Relaxed point defects in La2Pd5Ge2 (P4/mmm)

Each is one defect in a periodic cell, named by the atoms that it adds and removes. Nearby atoms may have rearranged, and its site needn't be the most stable one. Unless it was free, the lattice is the bulk crystal's, which may come from another functional.

One Pd vacancy (Ge12La12Pd29), relaxed in r2SCAN:
53
Lattice="-4.3711 8.7423 0 0 -4.3711 -9.0179 -13.1134 0 0" pbc="T T T"
Pd -10.854 -2.188 -8.972
Pd -2.255 -2.173 -8.984
Pd -15.297 2.193 -8.996
Pd -10.927 2.16 -8.992
Pd -6.55 2.222 -9.003
La -13.108 -4.256 -8.812
La -13.111 -0.122 -8.789
Pd -6.545 -0.009 -6.976
Pd -2.292 0.046 -6.954
Pd -13.104 2.191 -6.954
Pd -8.745 2.199 -6.977
Pd -4.367 2.205 -6.953
Pd -10.934 4.392 -6.983
Pd -8.788 -2.189 -6.939
Pd -4.319 -2.17 -6.95
Pd -10.819 0.054 -6.933
Pd -6.651 4.339 -6.949
Pd -15.195 4.354 -6.949
Ge -11.153 -2.171 -5.902
Ge -1.939 -2.174 -5.932
Ge -6.554 -2.182 -5.772
Ge -6.558 2.158 -5.752
Ge -15.288 2.199 -5.723
Ge -10.926 2.234 -5.734
La -13.107 -0.013 -4.482
La -8.756 -0.026 -4.494
La -4.354 -0.024 -4.504
La -13.123 4.408 -4.477
La -8.732 4.405 -4.507
La -4.358 4.42 -4.498
Ge -6.564 6.604 -3.284
Ge -10.939 2.186 -3.219
Ge -6.557 2.205 -3.232
Ge -2.167 2.195 -3.195
Ge -10.933 6.528 -3.203
Ge -15.273 6.572 -3.213
Pd -6.555 0 -2.053
Pd -6.543 4.42 -2.066
Pd -11.007 0.014 -1.989
Pd -2.111 0.016 -1.985
Pd -8.741 2.186 -2.047
Pd -4.372 2.201 -2.05
Pd -10.977 4.341 -1.965
Pd -15.245 4.38 -1.985
Pd -8.735 6.558 -2.015
Pd -4.376 6.652 -1.998
Pd -13.107 2.201 -1.943
Pd -13.101 6.442 -1.947
La -4.395 0.012 -0.014
Pd -6.556 2.195 -0.005
La -8.707 4.375 -0.005
La -4.392 4.415 -0.034
La -13.096 8.717 -0.033

One interstitial C atom (CGe4La4Pd10), relaxed in r2SCAN with the lattice free:
19
Lattice="-4.2823 -4.2816 -0.0001 0 8.5632 0.0002 -0.0001 21.4081 -9.7245" pbc="T T T"
Pd -2.204 19.259 -9.626
Pd -2.201 17.003 -7.65
Pd -2.201 21.515 -7.65
Pd -0.176 23.54 -7.666
Pd -4.228 14.977 -7.636
Ge -2.197 19.259 -6.718
Ge -2.202 14.977 -6.163
C -2.367 10.696 -4.873
La -0.036 12.869 -4.873
La -0.036 17.085 -4.873
Ge -2.202 6.414 -3.584
Ge -2.197 10.696 -3.028
Pd -2.201 4.388 -2.096
Pd -4.228 6.414 -2.111
Pd -0.176 6.414 -2.081
Pd -2.201 8.44 -2.096
Pd -2.204 2.132 -0.121
La -0.062 -0.008 -0.011
La -0.062 4.273 -0.011
